Relaxed structures from a DFT study of these cases:
- Hf on In's site with added H near the interface of amorphous HfO2 on amorphous In2O3
- Hf on In's site near the interface of amorphous HfO2 on amorphous In2O3

They can include metastable forms and reference structures, such as a clean host or a free molecule. Learned potentials proposed many of the starting structures, and made any amorphous part.

A periodic cell (Hf41In51O158, charge +3), relaxed in r2SCAN:
250
Lattice="11 0 0 0 11 0 0 0 26.2338" pbc="T T T"
O 10.888 9.498 0.026
Hf 7.724 8.161 0.211
Hf 5.643 5.457 0.341
O 9.531 7.153 0.265
O 5.861 9.479 0.261
O 0.017 4.578 0.417
In 1.867 5.67 0.485
O 3.945 6.433 0.526
In 9.827 0.244 0.618
O 1.081 0.816 0.588
O 7.734 0.911 0.74
O 2.73 3.676 1.004
O 2.775 9.606 1.173
In 5.75 0.345 1.397
In 0.773 2.893 1.398
In 4.381 8.28 1.399
O 3.791 1.258 1.597
O 6.54 7.187 1.657
O 8.675 9.366 1.664
O 9.918 1.99 1.889
In 10.713 8.334 1.899
In 7.936 2.862 2.048
O 5.593 4.594 2.125
O 1.46 7.137 2.077
In 2.144 0.142 2.472
O 6.111 2.008 2.661
In 4.199 3.054 2.705
O 0.984 4.765 2.921
O 8.22 4.678 3.15
O 0.224 10.167 3.083
O 5.639 10.14 3.221
O 1.384 1.962 3.288
In 7.512 9.157 3.336
O 4.284 7.462 3.384
In 6.441 5.958 3.476
In 10.129 5.365 3.631
O 9.983 7.473 3.73
In 2.402 6.418 3.795
In 10.307 1.406 3.908
O 8.273 1.949 4.086
O 3.493 4.498 4.173
O 7.129 7.583 4.538
O 2.701 10.535 4.503
In 6.349 0.92 4.564
O 4.341 1.986 4.649
In 1.581 3.591 4.674
O 10.437 3.422 4.76
In 4.261 9.027 4.831
O 7.9 10.391 4.963
In 0.81 9.57 5.054
O 2.255 8.021 5.269
In 8.261 3.61 5.419
O 6.388 5.008 5.425
O 1.28 5.574 5.566
O 10.734 0.453 5.693
O 9.227 5.5 5.696
In 8.927 7.529 5.663
In 4.792 3.689 5.823
In 3.214 0.849 6.125
O 5.133 10.68 6.149
O 6.698 2.389 6.191
O 1.847 2.544 6.447
O 10.368 8.862 6.487
O 4.627 7.891 6.625
In 9.015 10.553 6.664
In 10.766 4.899 6.994
In 2.623 6.704 6.987
In 6.004 6.306 7.146
O 7.562 7.858 7.243
O 4.168 5.168 7.252
O 9.661 3.076 7.432
In 0.338 1.566 7.532
O 4.223 2.306 7.474
O 1.891 10.86 7.572
In 6.025 1.329 7.826
In 5.754 9.3 7.83
O 1.553 4.977 8.136
O 7.434 10.737 8.107
O 10.098 6.389 8.343
O 10.152 0.062 8.404
In 2.963 3.575 8.533
O 7.273 5.147 8.617
O 1.701 7.648 8.587
In 0.379 9.229 8.564
O 4.729 10.9 8.958
In 8.293 7.107 9.093
O 5.842 7.629 9.14
In 8.697 3.452 9.315
O 1.509 2.129 9.365
In 2.674 0.297 9.545
O 6.641 2.343 9.566
In 0.736 6.014 9.736
O 9.554 8.804 9.7
O 10.421 4.347 10.031
In 8.669 10.779 9.989
O 4.021 4.172 10.197
In 6.011 4.405 10.155
O 1.357 9.946 10.39
O 9.329 1.782 10.617
In 5.609 0.735 10.779
O 6.596 9.855 10.838
In 0.357 2.826 11.095
Hf 5.689 7.938 11.134
O 7.821 7.301 11.194
O 3.642 1.022 11.278
O 7.787 4.219 11.293
O 3.67 7.512 11.299
O 0.462 7.149 11.448
O 1.666 4.763 11.5
O 5.72 5.924 11.675
In 9.668 8.25 11.803
In 1.964 8.614 11.842
In 3.636 5.4 11.968
O 8.967 10.258 12.057
O 6.705 1.151 12.441
In 8.273 2.538 12.405
In 7.676 5.774 12.74
O 1.065 1.676 12.776
O 10.203 3.674 12.846
In 3.132 2.15 12.935
In 0.233 5.5 12.95
O 4.445 3.696 13.096
O 5.759 8.646 13.122
In 7.111 10.241 13.211
O 0.169 9.005 13.293
O 9.469 6.758 13.372
O 3.047 9.081 13.552
In 10.232 10.81 13.628
O 9.259 1.583 14.017
O 3.919 6.104 14.117
O 7.2 3.453 14.162
O 1.508 4.083 14.241
O 6.651 5.982 14.526
O 3.698 0.999 14.569
Hf 0.152 2.668 14.551
O 8.769 9.376 14.638
Hf 4.439 8.089 14.681
Hf 5.382 4.27 14.808
O 0.777 6.505 14.754
In 2.214 10.494 14.782
O 6.896 0.343 15.131
Hf 10.394 7.943 15.131
O 0.491 0.583 15.159
Hf 2.412 5.514 15.521
Hf 7.951 2.208 15.621
O 9.681 3.595 15.662
O 6.16 8.417 15.708
O 1.074 8.949 15.764
O 3.578 3.858 15.904
O 3.801 9.773 16.083
Hf 4.919 0.647 16.201
O 5.893 2.599 16.246
O 9.144 6.46 16.178
O 3.302 7.235 16.29
Hf 7.104 6.796 16.392
Hf 8.054 10.076 16.492
O 9.177 0.777 16.588
O 0.95 2.514 16.565
O 5.678 5.338 16.694
O 9.893 9.039 16.921
Hf 9.38 4.73 17.284
Hf 0.116 0.907 17.435
O 1.785 5.092 17.388
Hf 2.308 8.614 17.367
O 8.032 3.218 17.484
O 6.269 10.772 17.485
O 3.616 1.155 17.611
Hf 2.592 3.166 17.66
O 7.616 8.393 17.651
Hf 6.252 3.999 18.025
O 1.337 10.402 17.991
O 0.763 7.497 18.112
O 7.644 5.637 18.227
O 4.423 3.423 18.561
O 10.628 4.507 18.769
O 8.557 10.308 18.818
O 10.061 1.639 19.036
O 1.497 1.738 18.953
Hf 10.156 8.659 18.967
Hf 6.595 9.713 19.14
O 3.191 9.104 19.164
Hf 2.926 0.202 19.41
Hf 1.254 5.864 19.353
O 5.843 7.891 19.382
O 2.153 3.939 19.645
O 3.184 6.315 19.595
O 9.04 7.311 19.853
O 4.975 10.746 19.927
Hf 0.237 2.997 20.148
O 6.137 4.513 20.082
Hf 7.156 6.444 20.207
Hf 8.956 0.622 20.436
O 10.542 10.031 20.368
Hf 4.107 3.705 20.533
Hf 4.039 7.74 20.513
O 7.217 1.836 20.587
O 0.461 7.555 20.581
O 3.681 1.736 20.783
O 7.217 10.282 21.057
O 0.306 4.989 21.169
O 1.971 10.788 21.23
O 9.591 2.532 21.349
O 8.46 5.182 21.253
Hf 5.643 0.815 21.547
O 5.498 6.715 21.496
Hf 7.477 3.529 21.822
Hf 9.903 6.592 21.845
Hf 0.882 9.166 21.799
O 1.109 2.531 21.992
O 3.212 4.751 21.993
O 7.83 7.617 21.995
O 2.787 8.114 22.043
O 5.39 2.888 22.148
O 9.298 0.19 22.4
O 10.028 8.576 22.665
O 4.271 10.972 22.745
Hf 2.483 1.109 22.84
Hf 8.063 9.601 22.899
Hf 1.33 4.493 23.01
O 6.478 4.83 23.17
O 0.685 6.528 23.175
Hf 10.24 1.835 23.295
Hf 6.495 6.844 23.378
O 6.796 0.361 23.526
O 8.213 2.83 23.523
Hf 4.466 4.422 23.614
O 6.177 8.873 23.628
O 0.809 0.628 23.791
O 3.021 2.848 23.831
O 9.252 6.309 23.891
O 4.568 6.466 23.935
O 1.186 9.075 23.859
O 10.77 3.712 24.007
Hf 2.652 7.346 24.006
O 2.506 5.259 24.517
Hf 5.044 10.335 24.535
Hf 10.489 7.902 24.697
O 8.6 9.046 24.814
O 3.136 0.437 24.887
O 3.558 8.925 24.943
O 9.373 1.184 25.037
Hf 7.438 1.813 25.103
In 9.413 4.788 25.346
O 6.904 6.582 25.411
O 5.011 3.892 25.501
O 5.497 1.144 25.594
O 1.304 7.39 25.616
Hf 1.816 10.082 25.611
In 3.573 2.251 25.88
O 7.825 3.664 26.215

A periodic cell (Hf41In51O158, charge +3), relaxed in HSE06:
250
Lattice="11 0 0 0 11 0 0 0 26.2338" pbc="T T T"
O 7.827 3.647 0.01
O 10.862 9.502 0.035
O 9.546 7.156 0.287
Hf 7.72 8.098 0.27
O 0.012 4.532 0.443
Hf 5.752 5.371 0.364
O 5.791 9.385 0.376
In 1.866 5.606 0.468
O 4.008 6.292 0.479
In 9.816 0.234 0.646
O 1.047 0.848 0.588
O 7.735 0.878 0.768
O 2.738 3.625 0.991
O 2.704 9.714 1.099
In 4.076 8.207 1.189
In 0.787 2.878 1.427
In 5.758 0.263 1.473
O 6.74 6.915 1.624
O 3.834 1.248 1.663
O 8.649 9.324 1.734
In 10.811 8.271 1.868
O 9.928 1.943 1.959
O 1.618 7.17 1.98
In 7.953 2.782 2.084
O 5.691 4.473 2.148
In 2.146 0.153 2.474
O 6.179 1.901 2.75
In 4.293 3 2.769
O 1.074 4.712 2.947
O 0.311 10.091 3.083
O 8.355 4.561 3.174
O 4.263 7.489 3.197
O 1.403 1.93 3.314
In 6.654 5.846 3.436
In 7.551 9.18 3.434
O 5.701 10.166 3.425
In 10.233 5.294 3.645
In 2.444 6.357 3.7
O 10.165 7.402 3.734
In 10.368 1.452 3.979
O 8.333 1.897 4.217
O 3.585 4.452 4.198
O 7.296 7.496 4.515
O 2.79 10.533 4.582
In 6.428 0.93 4.714
In 1.675 3.567 4.678
In 4.254 8.958 4.665
O 4.44 1.96 4.763
O 10.523 3.413 4.874
In 0.897 9.527 5.009
O 7.902 10.315 5.142
O 2.334 7.956 5.216
O 6.453 4.963 5.385
In 8.351 3.58 5.503
O 1.379 5.542 5.589
In 9.101 7.529 5.635
O 10.853 0.453 5.715
O 9.281 5.497 5.694
In 4.873 3.654 5.903
In 3.327 0.826 6.24
O 6.775 2.427 6.339
O 4.814 7.943 6.439
O 1.987 2.544 6.456
O 10.482 8.894 6.468
O 5.29 10.871 6.483
In 9.155 10.58 6.708
In 2.687 6.67 6.946
In 10.851 4.911 6.966
In 6.142 6.341 6.965
O 7.679 7.954 7.223
O 4.288 5.192 7.266
In 0.458 1.648 7.528
O 9.789 3.123 7.522
In 6.008 9.252 7.615
O 4.288 2.276 7.653
O 2.067 10.934 7.754
In 6.135 1.369 8.039
O 1.645 4.99 8.175
O 10.241 6.494 8.22
O 7.599 10.814 8.262
O 10.336 0.124 8.385
O 7.562 5.25 8.427
O 1.828 7.678 8.535
In 3.042 3.608 8.588
In 0.589 9.31 8.556
O 5.824 7.218 9.039
In 8.483 7.191 9.019
In 8.739 3.611 9.338
O 1.519 2.241 9.394
O 4.874 0.116 9.549
O 6.659 2.73 9.532
O 5.212 9.717 9.541
In 0.764 6.095 9.675
O 9.703 8.918 9.673
In 2.705 0.463 9.765
In 6.097 5.005 9.856
In 8.937 10.987 9.953
O 4.28 4.095 10.231
O 10.404 4.526 10.172
O 1.435 10.008 10.431
O 9.396 1.942 10.621
Hf 5.414 8.003 10.916
O 7.746 7.507 11.006
In 0.365 2.925 11.103
In 5.294 2.291 11.207
O 3.509 7.447 11.23
O 7.677 4.396 11.302
O 3.434 1.493 11.428
O 0.421 7.178 11.399
O 1.706 4.761 11.529
O 5.635 6.088 11.645
In 9.62 8.338 11.747
In 1.893 8.629 11.867
In 3.646 5.373 11.972
O 8.805 10.314 11.96
O 6.788 1.228 12.089
In 8.292 2.711 12.406
In 7.582 6.017 12.632
O 5.732 8.953 12.661
O 0.807 1.615 12.777
In 0.133 5.565 12.841
O 10.173 3.748 12.904
O 4.534 3.589 12.985
In 2.822 2.358 13.239
O 0.127 9.09 13.202
In 7.013 10.456 13.189
O 9.4 6.874 13.279
O 3.048 9.151 13.483
In 10.217 10.903 13.506
O 9.173 1.604 13.998
O 3.876 6.066 14.047
O 7.107 3.327 14.147
O 1.57 3.901 14.183
O 6.658 5.896 14.449
O 3.589 1.026 14.61
Hf 0.019 2.663 14.588
Hf 4.343 8.1 14.648
O 8.813 9.453 14.597
O 0.696 6.407 14.678
Hf 5.397 4.259 14.789
In 2.157 10.483 14.784
O 6.833 0.365 15.075
Hf 10.375 8.011 15.122
O 0.423 0.574 15.157
O 6.139 8.374 15.352
Hf 2.367 5.489 15.471
Hf 7.893 2.206 15.657
O 9.579 3.619 15.667
O 1.121 8.875 15.67
O 3.555 3.852 15.84
O 3.789 9.753 16.044
O 9.092 6.502 16.145
Hf 4.866 0.646 16.212
O 3.282 7.219 16.2
O 5.851 2.605 16.264
Hf 7.055 6.851 16.32
Hf 8.061 10.056 16.461
O 9.123 0.801 16.591
O 0.865 2.518 16.566
O 5.659 5.354 16.622
O 9.865 9.07 16.901
Hf 9.3 4.774 17.288
O 1.766 5.085 17.337
Hf 2.254 8.594 17.333
Hf 0.069 0.879 17.426
O 6.261 10.821 17.441
O 7.974 3.246 17.504
O 7.391 8.426 17.543
O 3.573 1.159 17.607
Hf 2.54 3.149 17.645
O 1.341 10.39 17.925
Hf 6.194 4.033 18.001
O 0.72 7.48 18.073
O 7.575 5.67 18.194
O 4.364 3.45 18.533
O 10.583 4.503 18.732
O 8.519 10.263 18.807
O 1.457 1.716 18.927
Hf 10.098 8.645 18.934
O 10.026 1.603 19.039
O 3.158 9.091 19.13
Hf 6.551 9.702 19.084
Hf 1.206 5.847 19.328
Hf 2.884 0.177 19.403
O 5.795 7.906 19.427
O 2.101 3.922 19.608
O 3.124 6.316 19.561
O 8.956 7.327 19.831
O 4.942 10.753 19.892
Hf 0.191 2.976 20.134
O 6.096 4.498 20.056
Hf 7.099 6.443 20.214
O 10.522 10.006 20.333
Hf 8.923 0.583 20.442
Hf 4.078 3.684 20.519
O 0.394 7.521 20.542
Hf 3.996 7.721 20.498
O 7.199 1.813 20.614
O 3.643 1.715 20.775
O 7.181 10.259 21.043
O 0.257 4.95 21.139
O 8.417 5.16 21.237
O 1.937 10.764 21.226
O 9.574 2.482 21.356
Hf 5.618 0.788 21.523
O 5.434 6.676 21.478
Hf 7.432 3.517 21.84
Hf 9.862 6.563 21.842
Hf 0.837 9.129 21.776
O 1.081 2.499 21.974
O 3.173 4.71 21.966
O 7.785 7.569 22.026
O 2.737 8.123 22.017
O 5.358 2.872 22.119
O 9.28 0.142 22.403
O 9.988 8.533 22.65
Hf 2.476 1.11 22.821
O 4.259 10.963 22.752
Hf 8.023 9.568 22.913
Hf 1.301 4.468 22.978
O 0.704 6.513 23.088
O 6.427 4.823 23.161
Hf 10.212 1.799 23.298
Hf 6.385 6.845 23.367
O 8.182 2.795 23.53
O 6.772 0.337 23.558
Hf 4.415 4.407 23.618
O 6.121 8.874 23.619
O 0.816 0.618 23.822
O 3.01 2.828 23.821
O 9.323 6.246 23.915
O 4.476 6.463 23.883
O 1.131 9.058 23.851
O 10.757 3.667 23.993
Hf 2.575 7.327 23.98
O 2.47 5.223 24.487
Hf 5.009 10.323 24.55
Hf 10.452 7.877 24.701
O 8.557 8.985 24.815
O 3.148 0.463 24.878
O 3.492 8.913 24.974
O 9.353 1.161 25.053
Hf 7.419 1.778 25.122
In 9.444 4.723 25.354
O 6.859 6.589 25.366
O 5.051 3.83 25.468
Hf 1.735 10.178 25.543
O 1.244 7.297 25.577
O 5.504 1.066 25.665
In 3.61 2.238 25.904

A periodic cell (Hf41In51O158, charge +2, net moment 1 μB), relaxed in HSE06:
250
Lattice="11 0 0 0 11 0 0 0 26.2338" pbc="T T T"
O 10.871 9.513 0.032
Hf 7.719 8.13 0.249
O 9.525 7.178 0.295
O 5.79 9.451 0.32
O 10.993 4.55 0.409
Hf 5.616 5.49 0.35
In 1.804 5.666 0.544
O 3.902 6.426 0.508
In 9.824 0.247 0.635
O 1.05 0.863 0.578
O 7.734 0.875 0.747
O 2.72 3.673 1.001
O 2.718 9.715 1.112
In 4.184 8.298 1.311
In 5.734 0.34 1.416
In 0.764 2.908 1.422
O 3.793 1.284 1.617
O 6.591 7.076 1.629
O 8.654 9.351 1.7
O 9.918 1.97 1.92
In 10.744 8.324 1.897
In 7.95 2.83 2.036
O 5.594 4.601 2.128
O 1.515 7.208 2.052
In 2.119 0.173 2.461
O 6.123 2.017 2.65
In 4.215 3.077 2.704
O 0.999 4.731 2.911
O 0.244 10.149 3.086
O 8.272 4.633 3.164
O 1.365 1.955 3.308
O 4.231 7.564 3.299
O 5.672 10.214 3.298
In 6.546 5.936 3.437
In 7.517 9.216 3.376
In 10.181 5.349 3.64
O 10.049 7.443 3.74
In 2.387 6.436 3.751
In 10.317 1.45 3.948
O 8.28 1.939 4.092
O 3.496 4.526 4.169
O 7.2 7.576 4.491
O 2.719 10.558 4.514
In 6.367 0.964 4.573
O 4.366 2.033 4.656
In 1.591 3.611 4.659
O 10.438 3.43 4.832
In 4.249 9.053 4.778
In 0.832 9.568 5.028
O 7.9 10.402 5.019
O 2.268 8.02 5.262
In 8.261 3.634 5.366
O 6.384 5.041 5.393
O 1.27 5.585 5.558
In 8.975 7.53 5.645
O 10.771 0.461 5.7
O 9.218 5.503 5.696
In 4.791 3.737 5.815
In 3.239 0.891 6.117
O 6.718 2.446 6.19
O 5.167 10.785 6.202
O 1.875 2.558 6.43
O 4.701 7.967 6.545
O 10.396 8.879 6.466
In 9.071 10.569 6.665
In 10.761 4.889 6.976
In 2.594 6.696 6.954
In 6.021 6.358 7.082
O 4.181 5.243 7.22
O 7.589 7.867 7.224
In 0.389 1.59 7.536
O 4.255 2.361 7.485
O 9.722 3.071 7.511
O 1.968 10.909 7.599
In 5.808 9.355 7.749
In 6.054 1.357 7.803
O 1.551 4.972 8.132
O 7.502 10.787 8.107
O 10.108 6.396 8.306
O 10.235 0.058 8.394
In 2.968 3.594 8.534
O 7.263 5.205 8.606
O 1.715 7.642 8.558
In 0.44 9.237 8.561
O 4.813 10.93 9.025
In 8.337 7.128 9.056
O 5.811 7.763 9.112
In 8.747 3.486 9.349
O 1.537 2.15 9.38
O 6.653 2.378 9.55
In 2.718 0.33 9.563
In 0.707 6.022 9.708
O 9.606 8.825 9.7
In 8.791 10.82 9.968
In 6.027 4.427 10.105
O 10.422 4.379 10.109
O 4.044 4.195 10.171
O 1.433 9.942 10.374
O 9.348 1.786 10.635
O 6.633 9.896 10.606
In 5.617 0.883 10.789
In 0.395 2.874 11.116
O 7.811 7.305 11.134
Hf 5.635 7.863 11.1
O 3.664 1.101 11.283
O 7.764 4.194 11.3
O 3.644 7.457 11.29
O 0.472 7.15 11.429
O 1.669 4.763 11.523
O 5.72 5.911 11.637
In 9.667 8.231 11.792
In 1.966 8.6 11.835
In 3.631 5.364 11.969
O 8.875 10.194 12.051
O 6.793 1.033 12.4
In 8.29 2.53 12.427
In 7.696 5.782 12.699
O 1.076 1.701 12.764
O 10.2 3.674 12.88
O 5.738 8.779 12.933
In 3.119 2.159 12.984
In 0.224 5.498 12.955
O 4.451 3.684 13.088
O 9.467 6.754 13.33
O 0.15 9.015 13.272
In 7.132 10.216 13.4
O 3.063 9.135 13.494
In 10.209 10.793 13.619
O 9.266 1.558 14.02
O 3.907 6.119 14.073
O 7.18 3.35 14.151
O 1.519 4.062 14.248
O 6.688 5.905 14.479
O 3.703 1 14.586
Hf 0.148 2.661 14.556
Hf 4.417 8.106 14.649
O 8.801 9.397 14.677
Hf 5.414 4.248 14.801
O 0.757 6.477 14.759
In 2.229 10.488 14.788
O 0.497 0.567 15.127
O 6.914 0.345 15.184
Hf 10.453 7.988 15.179
Hf 2.426 5.509 15.503
O 6.182 8.396 15.5
Hf 7.966 2.2 15.657
O 9.671 3.589 15.673
O 1.167 8.918 15.722
O 3.594 3.865 15.895
O 3.836 9.77 16.062
Hf 4.924 0.637 16.232
O 9.143 6.493 16.188
O 5.906 2.603 16.266
O 3.342 7.236 16.253
Hf 7.1 6.842 16.367
O 9.191 0.791 16.613
O 0.951 2.486 16.56
Hf 8.096 10.057 16.572
O 5.7 5.349 16.655
O 9.931 9.096 16.947
Hf 9.363 4.748 17.28
Hf 0.132 0.874 17.435
O 1.798 5.085 17.371
Hf 2.312 8.596 17.351
O 8.027 3.233 17.497
O 6.273 10.784 17.507
O 3.626 1.159 17.624
O 7.493 8.386 17.646
Hf 2.591 3.156 17.651
Hf 6.242 4.016 18.008
O 1.409 10.405 17.96
O 0.759 7.484 18.093
O 7.627 5.642 18.222
O 4.415 3.439 18.556
O 10.624 4.489 18.745
O 8.535 10.278 18.827
O 1.499 1.721 18.943
O 10.075 1.595 19.045
Hf 10.131 8.628 18.954
Hf 6.569 9.678 19.139
O 3.194 9.078 19.169
Hf 1.243 5.843 19.337
Hf 2.921 0.176 19.414
O 5.81 7.881 19.456
O 2.143 3.92 19.629
O 3.162 6.299 19.593
O 9.01 7.293 19.868
O 4.965 10.741 19.93
Hf 0.233 2.973 20.139
O 6.135 4.491 20.074
Hf 7.133 6.429 20.218
O 10.545 9.999 20.343
Hf 8.954 0.593 20.441
Hf 4.106 3.688 20.531
Hf 4.018 7.706 20.535
O 7.222 1.815 20.616
O 0.437 7.526 20.562
O 3.671 1.721 20.792
O 0.289 4.956 21.148
O 7.207 10.262 21.058
O 1.962 10.762 21.236
O 9.603 2.485 21.349
O 8.439 5.161 21.268
Hf 5.644 0.793 21.544
O 5.462 6.651 21.512
Hf 7.452 3.517 21.843
Hf 9.891 6.566 21.844
Hf 0.864 9.132 21.792
O 1.108 2.502 21.983
O 3.201 4.721 21.981
O 7.802 7.586 22.019
O 5.383 2.874 22.137
O 2.759 8.105 22.055
O 9.304 0.145 22.398
O 10.007 8.538 22.658
Hf 2.499 1.109 22.824
O 4.272 10.964 22.752
Hf 8.042 9.572 22.907
Hf 1.325 4.477 22.991
O 0.698 6.509 23.122
O 6.457 4.811 23.193
Hf 10.239 1.797 23.29
Hf 6.436 6.835 23.377
O 6.788 0.336 23.537
O 8.216 2.795 23.523
Hf 4.437 4.418 23.627
O 6.142 8.867 23.626
O 0.834 0.609 23.81
O 3.023 2.839 23.828
O 9.296 6.264 23.916
O 1.139 9.051 23.865
O 10.773 3.668 23.983
O 4.526 6.461 23.951
Hf 2.599 7.326 24.023
O 2.487 5.236 24.494
Hf 5.019 10.323 24.55
Hf 10.459 7.883 24.71
O 8.567 9.005 24.813
O 3.152 0.47 24.878
O 9.374 1.142 25.033
O 3.499 8.939 24.951
Hf 7.445 1.772 25.107
In 9.431 4.712 25.314
O 6.876 6.586 25.395
O 5.008 3.894 25.51
O 5.503 1.119 25.614
O 1.242 7.314 25.597
Hf 1.755 10.169 25.551
In 3.583 2.265 25.892
O 7.867 3.603 26.21

A periodic cell (Hf41In51O158, charge +1), relaxed in HSE06:
250
Lattice="11 0 0 0 11 0 0 0 26.2338" pbc="T T T"
O 10.868 9.5 0.025
Hf 7.717 8.116 0.248
O 9.521 7.171 0.304
O 5.78 9.447 0.313
O 10.992 4.542 0.4
Hf 5.589 5.494 0.358
O 3.885 6.437 0.524
In 9.826 0.236 0.644
O 1.038 0.856 0.578
In 1.796 5.668 0.553
O 7.73 0.858 0.75
O 2.712 3.668 0.999
O 2.718 9.708 1.104
In 5.724 0.339 1.413
In 0.754 2.904 1.426
In 4.193 8.302 1.351
O 3.781 1.28 1.615
O 6.557 7.087 1.633
O 8.639 9.338 1.702
O 9.901 1.965 1.926
In 10.728 8.316 1.9
In 7.937 2.835 2.047
O 5.582 4.603 2.135
O 1.503 7.206 2.06
In 2.101 0.164 2.456
O 6.111 2.014 2.649
In 4.202 3.074 2.705
O 0.986 4.729 2.908
O 8.268 4.655 3.119
O 0.221 10.146 3.074
O 1.349 1.951 3.306
O 4.205 7.588 3.34
O 5.647 10.219 3.283
In 6.554 5.924 3.448
In 7.487 9.221 3.374
In 10.164 5.341 3.64
In 2.366 6.448 3.771
O 10.049 7.439 3.751
In 10.292 1.463 3.957
O 8.254 1.978 4.114
O 3.485 4.527 4.165
O 7.193 7.576 4.484
O 2.67 10.574 4.523
In 6.336 0.968 4.587
O 4.349 2.036 4.663
In 1.582 3.61 4.658
O 10.432 3.434 4.831
In 4.218 9.076 4.829
In 0.787 9.577 5.029
O 7.872 10.429 5
O 2.235 8.041 5.276
In 8.261 3.617 5.448
O 6.389 5.038 5.419
O 1.275 5.589 5.56
O 10.717 0.462 5.704
O 9.213 5.497 5.688
In 8.957 7.522 5.653
In 4.78 3.747 5.815
In 3.2 0.895 6.136
O 6.69 2.423 6.223
O 5.089 10.741 6.188
O 1.826 2.547 6.428
O 10.358 8.892 6.467
O 4.643 7.963 6.607
In 9.009 10.558 6.677
In 10.762 4.904 6.976
In 2.593 6.733 6.971
In 5.997 6.366 7.138
O 4.161 5.245 7.218
O 7.576 7.859 7.217
In 0.336 1.586 7.541
O 4.212 2.384 7.476
O 9.676 3.098 7.489
O 1.894 10.925 7.636
In 5.72 9.366 7.846
In 6.001 1.388 7.865
O 1.547 5.004 8.135
O 7.412 10.777 8.091
O 10.091 6.409 8.289
O 10.14 0.083 8.41
In 2.965 3.632 8.553
O 7.269 5.18 8.631
O 1.685 7.687 8.562
In 0.409 9.293 8.585
O 4.712 10.975 9.009
In 8.318 7.134 9.059
O 5.845 7.698 9.122
O 1.51 2.189 9.38
In 8.723 3.496 9.355
In 2.673 0.379 9.608
O 6.621 2.369 9.608
In 0.687 6.062 9.694
O 9.582 8.828 9.693
In 8.63 10.784 9.988
O 10.414 4.407 10.089
O 4.047 4.279 10.162
In 6.037 4.438 10.169
O 1.4 9.977 10.427
O 9.324 1.798 10.629
O 6.631 9.901 10.777
In 5.596 0.761 10.852
In 0.36 2.895 11.1
Hf 5.734 7.984 11.134
O 7.849 7.333 11.157
O 3.638 1.15 11.33
O 7.795 4.235 11.323
O 3.715 7.534 11.295
O 0.506 7.177 11.425
O 1.694 4.774 11.531
O 5.755 5.964 11.669
In 9.703 8.26 11.792
In 2.019 8.614 11.851
In 3.667 5.432 11.966
O 9.021 10.261 12.044
In 8.282 2.553 12.428
O 6.78 1.103 12.454
O 0.982 1.602 12.719
In 7.696 5.825 12.73
O 10.238 3.681 12.879
In 0.238 5.508 12.928
In 3.071 2.232 13.036
O 4.463 3.719 13.089
O 5.812 8.695 13.108
O 9.499 6.773 13.321
O 0.186 9.053 13.277
In 7.226 10.23 13.286
In 10.501 10.998 13.3
O 3.102 9.119 13.533
O 9.285 1.554 14.002
O 3.948 6.115 14.109
O 7.199 3.434 14.153
O 1.606 3.944 14.214
O 6.721 5.978 14.533
O 3.668 1.026 14.6
Hf 0.134 2.662 14.594
O 0.767 6.444 14.722
Hf 4.487 8.112 14.702
O 8.734 9.285 14.673
Hf 5.416 4.299 14.801
In 2.252 10.461 14.838
O 0.514 0.56 15.109
Hf 10.452 8.046 15.125
O 6.912 0.353 15.152
Hf 2.427 5.512 15.501
Hf 7.958 2.205 15.619
O 9.684 3.622 15.651
O 1.204 8.854 15.708
O 6.161 8.4 15.765
O 3.608 3.882 15.913
O 3.866 9.767 16.063
Hf 4.937 0.631 16.204
O 9.217 6.522 16.227
O 5.913 2.607 16.252
O 3.333 7.208 16.288
Hf 7.152 6.84 16.418
Hf 8.1 10.073 16.497
O 9.162 0.826 16.59
O 0.915 2.461 16.587
O 5.721 5.355 16.675
O 10.034 9.315 16.892
Hf 9.391 4.745 17.279
Hf 0.11 0.8 17.407
O 1.754 5.072 17.352
Hf 2.27 8.538 17.38
O 8.039 3.239 17.467
O 6.261 10.715 17.472
O 3.669 1.176 17.623
Hf 2.583 3.146 17.643
O 7.795 8.371 17.73
O 1.515 10.426 17.872
Hf 6.248 4 17.997
O 0.669 7.492 18.117
O 7.649 5.625 18.232
O 4.41 3.452 18.552
O 10.616 4.459 18.768
Hf 9.935 8.614 18.832
O 8.498 10.357 18.816
O 1.51 1.693 18.938
O 10.095 1.554 19.044
Hf 6.579 9.67 19.122
O 3.184 9.065 19.176
Hf 2.931 0.163 19.378
Hf 1.208 5.834 19.357
O 5.836 7.846 19.382
O 2.141 3.908 19.624
O 3.131 6.314 19.553
O 9.024 7.216 19.908
O 4.977 10.717 19.918
Hf 0.246 2.935 20.132
O 6.141 4.462 20.077
Hf 7.136 6.398 20.226
O 10.51 9.904 20.254
Hf 8.958 0.582 20.437
Hf 4.106 3.656 20.527
Hf 4.02 7.694 20.506
O 7.223 1.788 20.618
O 0.468 7.429 20.621
O 3.678 1.694 20.784
O 7.204 10.229 21.058
O 0.288 4.904 21.167
O 1.935 10.743 21.212
O 9.608 2.455 21.349
O 8.433 5.125 21.286
Hf 5.645 0.762 21.544
O 5.466 6.66 21.496
Hf 0.844 9.09 21.737
Hf 7.445 3.487 21.846
Hf 9.899 6.524 21.845
O 1.111 2.464 21.984
O 3.207 4.702 21.973
O 7.796 7.562 22.027
O 2.766 8.077 22.034
O 5.382 2.842 22.143
O 9.333 0.099 22.384
O 10.007 8.502 22.647
O 4.268 10.934 22.744
Hf 2.492 1.07 22.813
Hf 8.046 9.541 22.898
Hf 1.33 4.439 22.999
O 6.445 4.793 23.187
O 0.688 6.459 23.157
Hf 10.241 1.763 23.288
Hf 6.433 6.816 23.381
O 6.79 0.314 23.528
O 8.22 2.771 23.525
Hf 4.431 4.397 23.629
O 6.143 8.846 23.632
O 0.837 0.586 23.824
O 3.013 2.816 23.819
O 1.133 9.025 23.833
O 9.283 6.24 23.928
O 4.523 6.443 23.945
O 10.777 3.627 23.989
Hf 2.592 7.307 24.003
O 2.495 5.215 24.495
Hf 5.016 10.301 24.552
Hf 10.46 7.858 24.702
O 8.566 8.978 24.807
O 3.151 0.45 24.878
O 3.49 8.925 24.927
O 9.37 1.104 25.027
Hf 7.446 1.746 25.109
In 9.428 4.678 25.305
O 6.866 6.568 25.402
O 4.995 3.889 25.519
Hf 1.75 10.139 25.533
O 5.498 1.11 25.607
O 1.25 7.317 25.597
In 3.568 2.25 25.889
O 7.872 3.569 26.204
